Relaxed structures: C2/c Cu6Sn5(110) on Fm-3m SrS(100)

2 cells of Cu6Sn5(110) on 7 of SrS(100), with [001] along [01-3]; the film is strained by +2.7% and −3.3% in the plane and +0.6% along its normal. The learned potential PET-MAD placed the film on the substrate, for up to three pairs of terminations. DFT then relaxed up to 6 Å on each side of the interface, with the rest of the substrate held and the rest of the film rigid, and the same atoms of each slab alone.

The interface (48 Cu, 42 S, 40 Sn and 42 Sr atoms), relaxed in r2SCAN+rVV10:
172
Lattice="4.2603 8.5205 0 -12.7808 4.2603 0 0 0 43.2" pbc="T T F"
Sr -6.387 2.133 7.313
Sr -2.126 2.133 7.313
S -12.777 4.264 7.267
S -8.517 4.264 7.267
S -4.257 4.264 7.267
S 0.004 4.264 7.267
Sr -10.647 6.393 7.313
Sr -6.387 6.393 7.313
Sr -2.126 6.393 7.313
Sr 2.134 6.393 7.313
S -8.517 8.524 7.267
S -4.257 8.524 7.267
S 0.004 8.524 7.267
Sr -6.387 10.653 7.313
S -6.387 2.134 10.27
S -2.127 2.134 10.27
Sr -12.776 4.264 10.255
Sr -8.516 4.264 10.255
Sr -4.255 4.264 10.255
Sr 0.005 4.264 10.255
S -10.648 6.395 10.27
S -6.387 6.395 10.27
S -2.127 6.395 10.27
S 2.133 6.395 10.27
Sr -8.516 8.524 10.255
Sr -4.255 8.525 10.255
Sr 0.005 8.524 10.255
S -6.387 10.655 10.27
S 0 0 13.277
Sr -6.39 2.13 13.277
Sr -2.13 2.13 13.277
S -8.521 4.26 13.277
S -4.26 4.26 13.277
S 0 4.26 13.277
Sr -10.651 6.39 13.277
Sr -6.39 6.39 13.277
Sr -2.13 6.39 13.277
Sr 2.13 6.39 13.277
S -8.521 8.521 13.277
S -4.26 8.521 13.277
S 0 8.521 13.277
Sr -6.39 10.651 13.277
Sr 0 0 16.289
S -6.39 2.13 16.289
S -2.13 2.13 16.289
Sr -8.521 4.26 16.289
Sr -4.26 4.26 16.289
Sr 0 4.26 16.289
S -10.651 6.39 16.289
S -6.39 6.39 16.289
S -2.13 6.39 16.289
S 2.13 6.39 16.289
Sr -8.521 8.521 16.289
Sr -4.26 8.521 16.289
Sr 0 8.521 16.289
S -6.39 10.651 16.289
S -12.771 4.267 19.243
Sr -10.657 6.426 19.243
Sr -2.147 2.133 19.294
S -4.283 4.247 19.342
S -8.517 4.271 19.316
S -0.002 4.264 19.345
Sr -6.375 6.397 19.293
Sr -2.136 6.38 19.294
Sr 2.133 6.383 19.307
S -8.516 8.514 19.288
S -4.268 8.522 19.286
S 0.017 8.501 19.31
Sr -6.381 10.635 19.264
Sr -2.122 10.626 19.295
Sr -12.674 4.326 22.146
S -2.16 6.4 22.197
S -10.684 6.479 22.174
S -6.419 10.624 22.194
S -2.126 10.579 22.248
S -2.171 2.062 22.264
Sr -8.527 4.327 22.278
S -6.378 6.423 22.317
Sr -8.526 8.512 22.293
Sr -4.254 8.512 22.321
Sr -4.246 4.277 22.411
S 2.257 6.391 22.352
Sr -0.047 8.433 22.354
Sr -0.08 4.313 22.454
Cu -9.37 11.027 24.34
Cu -11.033 6.73 24.415
Cu -6.414 7.265 24.48
Cu -2.204 9.939 24.489
Cu -6.78 10.148 24.514
Sn -1.955 0.8 24.804
Sn -4.348 11.302 25.155
Sn -11.339 4.369 25.472
Sn -2.161 4.696 25.474
Sn -8.736 6.782 25.592
Cu -4.734 8.857 25.583
Cu -0.367 2.547 25.74
Sn -4.828 3.059 25.674
Cu -6.904 4.721 25.708
Cu 1.544 6.973 25.8
Cu -0.104 8.929 25.777
Sn 1.368 4.422 26.202
Sn -4.864 6.346 26.337
Cu -6.96 8.611 26.603
Cu -0.579 6.533 26.805
Sn -2.436 8.555 26.847
Sn -8.689 10.655 26.823
Cu -2.601 2.284 26.914
Cu -9.026 4.412 27.109
Cu -7.354 6.228 27.75
Cu -0.973 4.098 27.762
Cu -2.746 6.051 27.884
Cu -9.158 8.227 27.856
Sn -5.174 10.352 27.923
Cu -4.872 1.77 28.032
Cu -11.3 3.893 28.047
Sn 1.258 8.338 28.034
Sn -0.266 1.602 28.249
Sn -6.647 3.718 28.247
Cu 1.287 3.757 28.9
Cu -5.094 5.861 28.994
Sn -3.352 3.72 29.071
Sn -9.809 5.912 29.071
Cu 3.588 7.773 29.323
Cu -2.813 9.896 29.283
Sn -6.8 8.083 29.41
Sn -0.405 5.946 29.473
Sn -3.296 7.403 30.11
Sn -9.686 9.534 30.11
Cu -0.915 3.367 30.237
Cu -7.306 5.497 30.237
Cu 1.403 7.538 30.543
Cu -4.987 9.668 30.543
Sn -0.313 9.639 30.554
Sn -6.703 11.769 30.554
Sn -1.287 1.096 31.49
Sn -7.677 3.226 31.49
Sn 1.372 2.872 31.57
Cu -3.101 3.019 31.636
Sn -5.019 5.002 31.57
Cu -9.491 5.149 31.636
Cu -0.911 7.341 31.705
Cu -7.302 9.471 31.705
Cu -2.651 9.252 31.831
Cu -9.041 11.383 31.831
Sn -1.287 4.841 32.44
Sn -7.678 6.971 32.44
Cu -3.152 6.794 32.76
Cu -9.542 8.924 32.76
Cu -5.269 2.534 32.867
Cu -11.66 4.664 32.867
Sn 1.356 6.649 33.061
Sn -5.035 8.779 33.061
Cu 0.96 4.186 33.831
Cu -3.687 4.42 33.756
Cu -5.431 6.316 33.831
Cu -10.078 6.55 33.756
Cu 3.14 8.52 33.94
Cu -3.251 10.651 33.94
Sn -1.582 8.587 34.222
Sn -7.973 10.717 34.222
Sn -2.846 2.029 34.285
Sn -9.236 4.159 34.285
Cu -1.405 4.174 34.997
Cu -7.796 6.304 34.997
Cu 0.834 8.188 35.015
Cu -5.556 10.318 35.015
Sn 0.278 1.949 35.103
Sn -6.112 4.079 35.103
Sn -3.132 6.306 35.546
Sn -9.522 8.436 35.546
Sn 0.452 5.791 35.944
Sn -5.939 7.921 35.944

The strained slab of C2/c Cu6Sn5(110) alone (48 Cu and 40 Sn atoms), relaxed in r2SCAN+rVV10:
88
Lattice="4.2603 8.5205 0 -12.7808 4.2603 0 0 0 25.6" pbc="T T F"
Sn -8.602 2.892 7.07
Sn -1.853 0.714 7.207
Cu -8.775 11.421 7.377
Cu -10.633 7.079 7.52
Sn -8.169 6.495 7.726
Sn -4.791 2.809 7.977
Sn -2.16 4.646 8.05
Sn -11.275 4.711 8.002
Cu -9.017 8.969 8.007
Cu -6.618 10.629 8.247
Cu -0.31 2.527 8.283
Cu -6.751 4.471 8.358
Cu 1.784 6.968 8.363
Cu 0.106 8.829 8.44
Cu -4.668 9.036 8.402
Sn -4.984 6.435 8.889
Sn 1.249 4.558 9.027
Sn -2.297 8.31 9.328
Cu -2.993 10.721 9.25
Cu -2.572 2.235 9.447
Cu -0.449 6.503 9.442
Cu -6.902 8.476 9.383
Cu -8.991 4.304 9.494
Sn -8.776 10.691 9.89
Cu -7.41 6.179 10.322
Cu -1.002 4.082 10.394
Cu -2.718 6.025 10.512
Cu -9.166 8.118 10.472
Cu -4.879 1.734 10.569
Cu -11.234 3.929 10.627
Sn -5.273 10.38 10.627
Sn 1.335 8.331 10.652
Sn -0.23 1.612 10.807
Sn -6.496 3.805 11.046
Sn -3.366 3.688 11.604
Cu 1.309 3.702 11.607
Sn -9.748 5.834 11.629
Cu -5.049 5.904 11.581
Cu -2.812 9.869 11.839
Cu 3.619 7.875 12.047
Sn -0.385 5.925 12.123
Sn -6.781 8.026 12.079
Sn -3.287 7.405 12.74
Sn -9.678 9.535 12.74
Cu -0.907 3.369 12.867
Cu -7.297 5.499 12.867
Cu 1.412 7.539 13.173
Sn -0.304 9.641 13.184
Cu -4.979 9.669 13.173
Sn -6.694 11.771 13.184
Sn -1.278 1.097 14.12
Sn -7.669 3.228 14.12
Sn 1.38 2.874 14.2
Sn -5.01 5.004 14.2
Cu -3.092 3.021 14.266
Cu -9.482 5.151 14.266
Cu -0.903 7.343 14.335
Cu -7.293 9.473 14.335
Cu -2.642 9.254 14.46
Cu -9.033 11.384 14.46
Sn -1.279 4.843 15.07
Sn -7.669 6.973 15.07
Cu -3.143 6.796 15.39
Cu -9.534 8.926 15.39
Cu -5.261 2.536 15.497
Cu -11.651 4.666 15.497
Sn 1.364 6.651 15.691
Sn -5.026 8.781 15.691
Cu -3.679 4.422 16.386
Cu -10.069 6.552 16.386
Cu 0.968 4.188 16.461
Cu -5.422 6.318 16.461
Cu 3.148 8.522 16.569
Cu -3.242 10.652 16.569
Sn -2.837 2.031 16.915
Sn -9.227 4.161 16.915
Sn -1.574 8.589 16.851
Sn -7.964 10.719 16.851
Cu -1.397 4.176 17.627
Cu -7.787 6.306 17.627
Cu 0.843 8.189 17.645
Cu -5.548 10.319 17.645
Sn 0.286 1.951 17.733
Sn -6.104 4.081 17.733
Sn -3.123 6.308 18.175
Sn -9.514 8.438 18.175
Sn 0.46 5.793 18.574
Sn -5.93 7.923 18.574

The interface (48 Cu, 42 S, 40 Sn and 42 Sr atoms), relaxed in r2SCAN+rVV10:
172
Lattice="4.2603 8.5205 0 -12.7808 4.2603 0 0 0 43.2" pbc="T T F"
S -12.777 4.264 7.214
S -8.517 4.264 7.214
S -4.257 4.264 7.214
S 0.004 4.264 7.214
S -8.517 8.524 7.214
S -4.257 8.524 7.214
S 0.004 8.524 7.214
Sr -6.387 2.133 7.26
Sr -2.126 2.133 7.26
Sr -10.647 6.393 7.26
Sr -6.387 6.393 7.26
Sr -2.126 6.393 7.26
Sr 2.134 6.393 7.26
Sr -6.387 10.653 7.26
S -6.387 2.134 10.217
S -2.127 2.134 10.217
Sr -12.776 4.264 10.201
Sr -8.516 4.264 10.201
Sr -4.255 4.264 10.201
Sr 0.005 4.264 10.201
S -10.648 6.395 10.217
S -6.387 6.395 10.217
S -2.127 6.395 10.217
S 2.133 6.395 10.217
Sr -8.516 8.524 10.201
Sr -4.255 8.525 10.201
Sr 0.005 8.524 10.201
S -6.387 10.655 10.217
S 0 0 13.223
Sr -6.39 2.13 13.223
Sr -2.13 2.13 13.223
S -8.521 4.26 13.223
S -4.26 4.26 13.223
S 0 4.26 13.223
Sr -10.651 6.39 13.223
Sr -6.39 6.39 13.223
Sr -2.13 6.39 13.223
Sr 2.13 6.39 13.223
S -8.521 8.521 13.223
S -4.26 8.521 13.223
S 0 8.521 13.223
Sr -6.39 10.651 13.223
Sr 0 0 16.236
S -6.39 2.13 16.236
S -2.13 2.13 16.236
Sr -8.521 4.26 16.236
Sr -4.26 4.26 16.236
Sr 0 4.26 16.236
S -10.651 6.39 16.236
S -6.39 6.39 16.236
S -2.13 6.39 16.236
S 2.13 6.39 16.236
Sr -8.521 8.521 16.236
Sr -4.26 8.521 16.236
Sr 0 8.521 16.236
S -6.39 10.651 16.236
Sr -2.135 2.114 19.219
S 0.002 4.26 19.171
Sr -10.638 6.352 19.226
Sr -6.382 6.378 19.192
Sr -2.154 6.4 19.214
Sr 2.147 6.406 19.216
S -8.522 8.499 19.244
S -0.022 8.511 19.219
Sr -6.387 10.661 19.243
Sr -6.397 2.146 19.269
S -12.775 4.264 19.266
S -8.509 4.264 19.287
S -4.252 4.269 19.286
S -4.26 8.515 19.282
Sr -0.012 4.246 22.034
S -6.377 6.406 22.127
S -2.104 2.127 22.154
S -10.628 6.321 22.219
S 2.093 6.375 22.154
Sr -8.572 8.59 22.212
Sr 0.044 8.564 22.179
S -6.42 10.663 22.179
S -6.375 2.134 22.259
S -2.13 6.41 22.269
Sr -4.25 8.607 22.332
Sr -4.209 4.149 22.359
Sr -8.527 4.187 22.401
Sr 4.195 8.492 22.362
Cu -10.569 6.317 24.486
Sn -6.238 6.165 24.64
Sn -2.158 6.452 24.979
Sn 0.456 3.864 25.155
Sn -6.228 9.905 25.43
Sn 0.365 8.006 25.497
Sn -8.929 8.217 25.625
Cu -6.525 3.776 25.727
Cu -4.171 5.132 25.709
Cu -4.457 7.768 25.665
Cu -0.202 1.525 25.78
Cu -2.047 3.731 25.84
Cu -8.432 5.56 25.763
Cu 1.97 5.809 25.771
Sn -2.701 9.689 26.265
Sn -8.993 11.819 26.325
Cu -8.777 3.236 26.743
Cu -2.373 1.22 26.895
Cu -0.32 5.569 26.93
Cu -6.672 7.542 26.938
Sn -10.683 5.264 26.952
Sn -4.315 3.036 27.069
Cu -5.018 9.345 27.749
Cu 1.383 7.254 27.794
Cu -6.78 11.303 27.839
Cu -0.431 9.149 27.86
Sn -0.665 2.996 28.012
Cu -2.557 4.947 28.01
Sn -7.045 5.051 28.032
Cu -8.897 7.032 28.03
Sn -4.321 6.858 28.186
Sn 2.108 4.738 28.256
Sn -1.079 6.891 29.041
Sn -7.41 9.013 29.047
Cu -2.763 9.011 28.955
Cu -9.118 11.127 28.967
Cu -11.112 6.647 29.284
Cu -4.706 4.536 29.355
Sn -4.441 11.202 29.446
Sn 1.971 9.055 29.515
Sn -5.219 2.023 30.116
Sn -11.609 4.153 30.116
Cu 1.422 6.508 30.243
Cu -4.969 8.638 30.243
Cu -0.52 2.157 30.549
Cu -6.91 4.288 30.549
Sn -2.236 4.259 30.56
Sn -8.626 6.389 30.56
Sn 1.066 4.211 31.447
Sn -5.325 6.341 31.447
Sn -2.687 8.165 31.544
Sn -9.078 10.295 31.544
Cu -0.737 6.136 31.646
Cu -7.128 8.266 31.646
Cu -2.819 1.957 31.729
Cu -9.209 4.087 31.729
Cu -4.568 3.86 31.853
Cu -10.958 5.99 31.853
Sn 1.087 7.97 32.471
Sn -5.303 10.1 32.471
Cu -2.946 5.724 32.841
Cu -9.336 7.854 32.841
Cu -0.79 9.946 32.778
Cu -7.181 12.076 32.778
Sn -0.558 1.252 33.072
Sn -6.948 3.383 33.072
Cu -1.296 7.596 33.631
Cu -7.687 9.726 33.631
Cu 1.231 3.152 33.946
Cu -5.16 5.283 33.946
Cu 3.303 7.294 33.852
Cu -3.088 9.424 33.852
Sn -3.461 3.24 34.24
Sn -9.852 5.371 34.24
Sn -0.522 5.128 34.286
Sn -6.912 7.258 34.286
Cu -1.058 2.767 35.049
Cu -7.448 4.897 35.049
Cu 1.003 7.238 35.059
Cu -5.387 9.368 35.059
Sn -3.724 7.159 35.183
Sn -10.114 9.289 35.183
Sn -0.816 9.521 35.57
Sn -7.206 11.651 35.57
Cu -1.282 6.978 36.005
Sn 2.809 8.907 35.977
Cu -7.672 9.108 36.005
Sn -3.582 11.037 35.977

The strained slab of C2/c Cu6Sn5(110) alone (48 Cu and 40 Sn atoms), relaxed in r2SCAN+rVV10:
88
Lattice="4.2603 8.5205 0 -12.7808 4.2603 0 0 0 25.6" pbc="T T F"
Sn 0.146 4.104 7.026
Sn -6.242 6.226 7.028
Sn 0.336 7.625 7.948
Sn -6.057 9.757 7.951
Sn -2.359 6.008 8.059
Sn -8.75 8.136 8.058
Cu -0.196 1.599 8.415
Cu -6.587 3.73 8.414
Cu 1.993 5.538 8.377
Cu -4.399 7.666 8.377
Cu -1.924 3.395 8.464
Cu -8.317 5.524 8.464
Sn 3.675 7.516 8.904
Sn -2.718 9.646 8.905
Cu 1.543 3.216 9.139
Cu -4.846 5.344 9.145
Cu -2.408 1.033 9.411
Cu -8.798 3.164 9.412
Sn -4.272 2.912 9.5
Sn -10.663 5.045 9.507
Cu -0.207 5.28 9.585
Cu -6.598 7.41 9.584
Cu 1.377 7.19 10.373
Cu -5.013 9.32 10.373
Cu -0.396 9.093 10.48
Cu -6.787 11.223 10.479
Cu -2.545 4.869 10.588
Cu -8.935 6.999 10.588
Sn -0.707 2.867 10.705
Sn -7.098 4.997 10.705
Sn 2.2 4.775 11.07
Sn -4.19 6.905 11.072
Sn -1.026 6.814 11.603
Sn -7.416 8.944 11.602
Cu -2.7 9.009 11.598
Cu -9.09 11.139 11.598
Cu -4.693 4.456 11.887
Cu -11.083 6.587 11.889
Sn 1.964 9.017 12.123
Sn -4.427 11.147 12.124
Sn -5.208 2.014 12.753
Sn -11.598 4.144 12.753
Cu 1.433 6.498 12.88
Cu -4.958 8.628 12.88
Cu -0.509 2.148 13.187
Sn -2.225 4.249 13.197
Cu -6.899 4.278 13.187
Sn -8.615 6.379 13.197
Sn 1.076 4.201 14.085
Sn -5.314 6.331 14.085
Sn -2.676 8.156 14.181
Sn -9.067 10.286 14.181
Cu -0.726 6.126 14.283
Cu -7.117 8.256 14.283
Cu -2.808 1.947 14.367
Cu -9.198 4.077 14.367
Cu -4.557 3.85 14.49
Cu -10.947 5.98 14.49
Sn 1.098 7.961 15.109
Sn -5.293 10.091 15.109
Cu -0.779 9.937 15.415
Cu -7.17 12.067 15.415
Cu -2.935 5.714 15.479
Cu -9.325 7.844 15.479
Sn -0.547 1.243 15.71
Sn -6.937 3.373 15.71
Cu -1.286 7.587 16.269
Cu -7.676 9.717 16.269
Cu 3.314 7.284 16.489
Cu -3.077 9.414 16.489
Cu 1.242 3.143 16.583
Cu -5.149 5.273 16.583
Sn -3.45 3.231 16.878
Sn -0.511 5.118 16.923
Sn -9.841 5.361 16.878
Sn -6.902 7.248 16.923
Cu -1.047 2.757 17.686
Cu -7.437 4.887 17.686
Cu 1.014 7.228 17.696
Cu -5.376 9.358 17.696
Sn -3.713 7.15 17.82
Sn -10.103 9.28 17.82
Sn -0.805 9.511 18.207
Sn -7.195 11.642 18.207
Cu -1.271 6.968 18.642
Sn 2.819 8.898 18.614
Cu -7.661 9.099 18.642
Sn -3.571 11.028 18.614

The interface (48 Cu, 42 S, 40 Sn and 42 Sr atoms), relaxed in r2SCAN+rVV10:
172
Lattice="4.2603 8.5205 0 -12.7808 4.2603 0 0 0 43.2" pbc="T T F"
S -12.777 4.264 7.216
S -8.517 4.264 7.216
S -4.257 4.264 7.216
S 0.004 4.264 7.216
S -8.517 8.524 7.216
S -4.257 8.524 7.216
S 0.004 8.524 7.216
Sr -6.387 2.133 7.262
Sr -2.126 2.133 7.262
Sr -10.647 6.393 7.262
Sr -6.387 6.393 7.262
Sr -2.126 6.393 7.262
Sr 2.134 6.393 7.262
Sr -6.387 10.653 7.262
S -6.387 2.134 10.219
S -2.127 2.134 10.219
Sr -12.776 4.264 10.204
Sr -8.516 4.264 10.204
Sr -4.255 4.264 10.204
Sr 0.005 4.264 10.204
S -10.648 6.395 10.219
S -6.387 6.395 10.219
S -2.127 6.395 10.219
S 2.133 6.395 10.219
Sr -8.516 8.524 10.204
Sr -4.255 8.525 10.204
Sr 0.005 8.524 10.204
S -6.387 10.655 10.219
S 0 0 13.226
Sr -6.39 2.13 13.226
Sr -2.13 2.13 13.226
S -8.521 4.26 13.226
S -4.26 4.26 13.226
S 0 4.26 13.226
Sr -10.651 6.39 13.226
Sr -6.39 6.39 13.226
Sr -2.13 6.39 13.226
Sr 2.13 6.39 13.226
S -8.521 8.521 13.226
S -4.26 8.521 13.226
S 0 8.521 13.226
Sr -6.39 10.651 13.226
Sr 0 0 16.238
S -6.39 2.13 16.238
S -2.13 2.13 16.238
Sr -8.521 4.26 16.238
Sr -4.26 4.26 16.238
Sr 0 4.26 16.238
S -10.651 6.39 16.238
S -6.39 6.39 16.238
S -2.13 6.39 16.238
S 2.13 6.39 16.238
Sr -8.521 8.521 16.238
Sr -4.26 8.521 16.238
Sr 0 8.521 16.238
S -6.39 10.651 16.238
Sr -2.132 2.144 19.241
Sr -6.401 2.161 19.22
S 0.004 4.25 19.242
Sr -2.123 6.367 19.217
Sr 2.116 6.385 19.216
S -4.276 8.509 19.22
S -0.01 8.536 19.19
Sr -6.397 10.649 19.213
S -8.524 4.279 19.284
S -4.285 4.282 19.277
Sr -10.662 6.388 19.274
Sr -6.403 6.391 19.284
S -8.515 8.514 19.305
S 4.254 8.506 19.267
S -2.119 6.369 22.125
S 2.061 6.403 22.139
Sr -0.081 8.627 22.107
S -6.369 10.621 22.136
S -2.143 2.116 22.201
S -6.396 2.199 22.151
S -10.674 6.384 22.242
Sr -4.139 8.47 22.152
Sr -0.031 0.049 22.288
Sr -0.054 4.235 22.29
Sr -8.522 4.258 22.339
Sr -4.221 4.269 22.341
Sr -8.614 8.505 22.353
S -6.401 6.419 22.559
Sn -6.019 9.642 24.632
Sn 0.887 6.831 24.693
Cu -6.4 6.96 24.877
Sn -2.401 8.917 25.097
Sn -8.747 10.896 25.226
Sn -3.637 2.511 25.459
Sn -10.052 4.665 25.529
Cu 2.3 8.801 25.593
Cu -4.073 11.087 25.602
Cu 0.093 4.693 25.711
Sn -0.605 2.395 26.302
Sn -6.803 4.677 26.288
Sn -4.035 6.549 26.332
Sn -10.228 8.588 26.295
Cu -2.263 4.491 26.607
Cu -8.579 6.589 26.575
Cu -0.087 8.775 26.581
Cu -6.075 2.244 26.832
Cu -12.426 4.337 26.836
Cu -6.446 10.924 26.848
Sn -6.78 8.321 27.369
Sn -0.544 6.366 27.52
Cu -4.487 4.084 27.716
Cu -10.851 6.175 27.714
Cu -2.321 8.35 27.8
Cu -8.704 10.413 27.846
Sn 2.161 8.152 28.136
Sn -4.192 10.323 28.116
Cu -2.908 5.874 28.713
Cu -9.227 7.993 28.72
Cu 1.791 5.637 28.807
Cu -4.58 7.811 28.829
Cu -0.277 1.46 28.929
Cu -6.649 3.6 28.953
Sn -8.468 5.514 29.041
Sn -0.474 10.095 28.97
Sn -2.1 3.388 29.068
Sn -6.911 12.232 29.056
Sn 1.199 3.367 29.987
Sn -5.199 5.516 30.009
Cu -0.53 5.472 29.999
Cu -6.931 7.611 29.971
Cu -2.456 1.112 30.316
Cu -8.847 3.242 30.316
Sn -2.205 7.728 30.442
Sn -8.596 9.858 30.442
Sn 1.28 7.07 31.074
Sn -5.11 9.2 31.074
Cu -2.722 5.189 31.235
Cu -9.112 7.319 31.235
Sn -0.005 0.761 31.526
Sn -6.395 2.891 31.526
Cu -0.404 9.305 31.576
Cu -6.794 11.436 31.576
Sn -3.12 2.879 32.444
Sn -9.511 5.009 32.444
Sn -0.416 4.61 32.526
Sn -6.807 6.74 32.526
Cu -4.891 4.812 32.572
Cu -11.282 6.942 32.572
Cu -2.733 9.139 32.707
Cu -9.124 11.269 32.707
Cu 1.891 8.905 32.794
Cu -4.499 11.035 32.794
Sn -3.107 6.675 33.472
Sn -9.497 8.805 33.472
Cu -0.745 2.172 33.738
Cu -7.136 4.303 33.738
Cu 1.39 6.437 33.739
Cu -5.001 8.567 33.739
Sn -0.444 8.35 34.116
Sn -6.835 10.48 34.116
Cu 0.947 4.154 34.743
Cu -5.443 6.284 34.743
Cu -0.853 5.9 34.792
Cu -7.243 8.03 34.792
Cu -3.014 1.837 34.923
Cu -9.404 3.967 34.923
Sn -4.862 3.815 35.182
Sn -11.252 5.945 35.182
Sn 2.856 8.254 35.194
Sn -3.534 10.384 35.194
Cu -3.108 5.575 35.765
Cu -9.498 7.705 35.765
Cu -1.121 10.005 35.839
Cu -7.511 12.135 35.839
Sn -1.388 3.622 36
Sn -7.779 5.752 36

The strained slab of C2/c Cu6Sn5(110) alone (48 Cu and 40 Sn atoms), relaxed in r2SCAN+rVV10:
88
Lattice="4.2603 8.5205 0 -12.7808 4.2603 0 0 0 25.6" pbc="T T F"
Sn 0.317 7.187 7.094
Sn -6.073 9.318 7.094
Sn -2.389 8.807 7.532
Sn -8.78 10.937 7.532
Sn -3.641 2.496 7.977
Sn -10.032 4.627 7.977
Cu 0.047 4.772 8.066
Cu -6.342 6.903 8.066
Cu 2.257 8.784 8.059
Cu -4.133 10.915 8.059
Sn -0.551 2.42 8.815
Sn -6.941 4.55 8.814
Sn -3.919 6.537 8.816
Sn -10.31 8.667 8.817
Cu -2.25 4.468 9.114
Cu -8.64 6.598 9.114
Cu -0.081 8.788 9.21
Cu -6.471 10.919 9.21
Cu -6.074 2.182 9.29
Cu -12.464 4.312 9.289
Sn -0.48 6.339 9.989
Sn -6.871 8.47 9.988
Cu -4.493 4.064 10.183
Cu -10.883 6.195 10.183
Cu -2.352 8.337 10.287
Cu -8.742 10.468 10.286
Sn 2.166 8.176 10.611
Sn -4.224 10.306 10.611
Cu -2.886 5.868 11.21
Cu -9.275 7.997 11.21
Cu 1.793 5.663 11.336
Cu -4.598 7.793 11.335
Cu -0.271 1.446 11.433
Cu -6.661 3.577 11.433
Sn -8.495 5.496 11.55
Sn -0.503 10.099 11.492
Sn -6.894 12.229 11.492
Sn -2.104 3.366 11.55
Sn 1.179 3.369 12.486
Sn -5.212 5.499 12.486
Cu -0.553 5.46 12.484
Cu -6.943 7.59 12.484
Cu -2.473 1.112 12.812
Cu -8.863 3.242 12.812
Sn -2.222 7.728 12.939
Sn -8.612 9.858 12.939
Sn 1.264 7.07 13.57
Sn -5.127 9.2 13.57
Cu -2.738 5.189 13.732
Cu -9.129 7.32 13.732
Sn -0.021 0.761 14.022
Sn -6.412 2.891 14.022
Cu -0.42 9.306 14.072
Cu -6.811 11.436 14.072
Sn -3.137 2.879 14.94
Sn -9.527 5.009 14.94
Sn -0.433 4.611 15.022
Sn -6.823 6.741 15.022
Cu -4.908 4.812 15.068
Cu -11.298 6.942 15.068
Cu -2.75 9.139 15.203
Cu -9.14 11.269 15.203
Cu 1.875 8.905 15.291
Cu -4.516 11.035 15.291
Sn -3.123 6.675 15.969
Sn -9.514 8.805 15.969
Cu -0.762 2.173 16.234
Cu -7.152 4.303 16.234
Cu 1.373 6.437 16.235
Cu -5.017 8.567 16.235
Sn -0.461 8.35 16.612
Sn -6.851 10.48 16.612
Cu 0.931 4.154 17.239
Cu -5.459 6.285 17.239
Cu -0.869 5.9 17.289
Cu -7.26 8.03 17.289
Cu -3.03 1.837 17.419
Cu -9.42 3.967 17.419
Sn -4.878 3.815 17.678
Sn -11.269 5.945 17.678
Sn 2.84 8.254 17.69
Sn -3.55 10.384 17.69
Cu -3.124 5.575 18.261
Cu -9.515 7.705 18.261
Cu -1.137 10.005 18.335
Cu -7.528 12.135 18.335
Sn -1.405 3.622 18.496
Sn -7.795 5.752 18.496
